Relaxed crystal structures

Eu4Ti3O10 (I4/mmm), relaxed in r2SCAN:
{"group": "I4/mmm", "cell": {"a": 3.898, "c": 27.843}, "sites": [["Eu", "4e", 0, 0, 0.2978], ["Eu", "4e", 0, 0, 0.4314], ["Ti", "2a", 0, 0, 0], ["Ti", "4e", 0, 0, 0.1411], ["O", "4c", 0, 0.5, 0], ["O", "4e", 0, 0, 0.0703], ["O", "4e", 0, 0, 0.2123], ["O", "8g", 0, 0.5, 0.1404]]}
